Relaxed structures from a DFT study of these cases:
- In in place of one Pt atom in the top plane of the Pt(111) surface
- In in place of one Pt atom 2.3 Å below the Pt(111) surface
- In in place of one Pt atom 4.6 Å below the Pt(111) surface

They can include metastable forms, forms that only their symmetry keeps from distorting, and reference structures, such as a clean host or a free molecule. Many lattices were held, and may come from another functional. Learned potentials proposed many of the starting structures, and made any amorphous part.

A slab (1 In and 41 Pt atoms), relaxed in rev-vdW-DF2 with the first 14 atoms held:
42
Lattice="7.3901 0 0 -3.695 6.4 0 0 0 24.9" pbc="T T F"
Pt 4.223 0.61 5.5
Pt -0.528 1.524 5.5
Pt 2.111 2.438 5.5
Pt 4.751 3.352 5.5
Pt 0 4.267 5.5
Pt 2.639 5.181 5.5
Pt -2.112 6.095 5.5
Pt 5.807 0.305 7.781
Pt 1.056 1.219 7.781
Pt 3.695 2.133 7.781
Pt -1.056 3.048 7.781
Pt 1.584 3.962 7.781
Pt 4.223 4.876 7.781
Pt -0.528 5.79 7.781
Pt 7.382 0 10.046
Pt 2.642 0.909 10.046
Pt 0.53 2.75 10.046
Pt 5.273 1.829 10.057
Pt 3.168 3.662 10.057
Pt -1.582 4.569 10.057
Pt 1.055 5.486 10.064
Pt 4.221 0.607 12.345
Pt -0.531 1.528 12.306
Pt 2.11 2.44 12.307
Pt 4.748 3.355 12.33
Pt 0.001 4.273 12.345
Pt 2.631 5.185 12.345
Pt -2.116 6.096 12.307
Pt 5.794 0.298 14.641
Pt 1.051 1.223 14.571
Pt 3.685 2.14 14.597
Pt -1.058 3.047 14.597
Pt 1.573 3.979 14.643
Pt 4.223 4.884 14.597
Pt -0.519 5.794 14.642
Pt 2.628 0.956 16.9
Pt 5.285 1.849 16.904
Pt 0.495 2.729 16.9
Pt 3.166 3.648 16.905
Pt -1.606 4.584 16.905
Pt -3.67 6.394 16.899
In 1.05 5.494 17.253

A slab (1 In and 41 Pt atoms), relaxed in rev-vdW-DF2 with the first 14 atoms held:
42
Lattice="7.3901 0 0 -3.695 6.4 0 0 0 24.9" pbc="T T F"
Pt 4.223 0.61 5.5
Pt -0.528 1.524 5.5
Pt 2.111 2.438 5.5
Pt 4.751 3.352 5.5
Pt 0 4.267 5.5
Pt 2.639 5.181 5.5
Pt -2.112 6.095 5.5
Pt 5.807 0.305 7.781
Pt 1.056 1.219 7.781
Pt 3.695 2.133 7.781
Pt -1.056 3.048 7.781
Pt 1.584 3.962 7.781
Pt 4.223 4.876 7.781
Pt -0.528 5.79 7.781
Pt 2.644 0.921 10.045
Pt 5.281 1.822 10.045
Pt 1.049 5.488 10.045
Pt 0.004 0 10.066
Pt 0.528 2.744 10.057
Pt 3.167 3.662 10.067
Pt -1.586 4.57 10.067
Pt 4.224 0.611 12.329
Pt -0.531 1.534 12.328
Pt 2.108 2.433 12.328
Pt 4.741 3.357 12.343
Pt 0.009 4.268 12.327
Pt 2.648 5.191 12.342
Pt -2.107 6.088 12.342
Pt 5.824 0.347 14.616
Pt 1.08 1.216 14.605
Pt 3.655 2.132 14.616
Pt -1.072 3.036 14.605
Pt 1.581 3.989 14.604
Pt -0.502 5.761 14.616
In 4.225 4.881 14.728
Pt 2.634 0.903 16.918
Pt 5.267 1.85 16.918
Pt 0.529 2.75 16.888
Pt 1.076 5.495 16.917
Pt 0.001 0.022 16.991
Pt 3.156 3.656 16.992
Pt -1.569 4.571 16.993

A slab (1 In and 41 Pt atoms), relaxed in rev-vdW-DF2 with the first 14 atoms held:
42
Lattice="7.3901 0 0 -3.695 6.4 0 0 0 24.9" pbc="T T F"
Pt 4.223 0.61 5.5
Pt -0.528 1.524 5.5
Pt 2.111 2.438 5.5
Pt 4.751 3.352 5.5
Pt 0 4.267 5.5
Pt 2.639 5.181 5.5
Pt -2.112 6.095 5.5
Pt 5.807 0.305 7.781
Pt 1.056 1.219 7.781
Pt 3.695 2.133 7.781
Pt -1.056 3.048 7.781
Pt 1.584 3.962 7.781
Pt 4.223 4.876 7.781
Pt -0.528 5.79 7.781
Pt 0.002 0.003 10.064
Pt 2.637 0.913 10.065
Pt 5.275 1.826 10.059
Pt 0.53 2.741 10.065
Pt 3.168 3.662 10.059
Pt -1.579 4.569 10.06
Pt 1.057 5.485 10.072
Pt 4.202 0.609 12.35
Pt -0.536 1.502 12.346
Pt 2.099 2.458 12.346
Pt 2.652 5.202 12.35
Pt -2.085 6.098 12.346
In 4.752 3.353 12.369
Pt 0.014 4.246 12.35
Pt 5.809 0.304 14.634
Pt 1.057 1.221 14.637
Pt 3.683 2.124 14.642
Pt -1.039 3.043 14.643
Pt 1.582 3.964 14.635
Pt 4.222 4.895 14.642
Pt -0.525 5.794 14.635
Pt 5.278 1.834 16.931
Pt 3.173 3.66 16.931
Pt -1.584 4.572 16.931
Pt 1.058 5.488 16.938
Pt -0.007 0.028 16.971
Pt 2.625 0.898 16.972
Pt 0.555 2.742 16.972
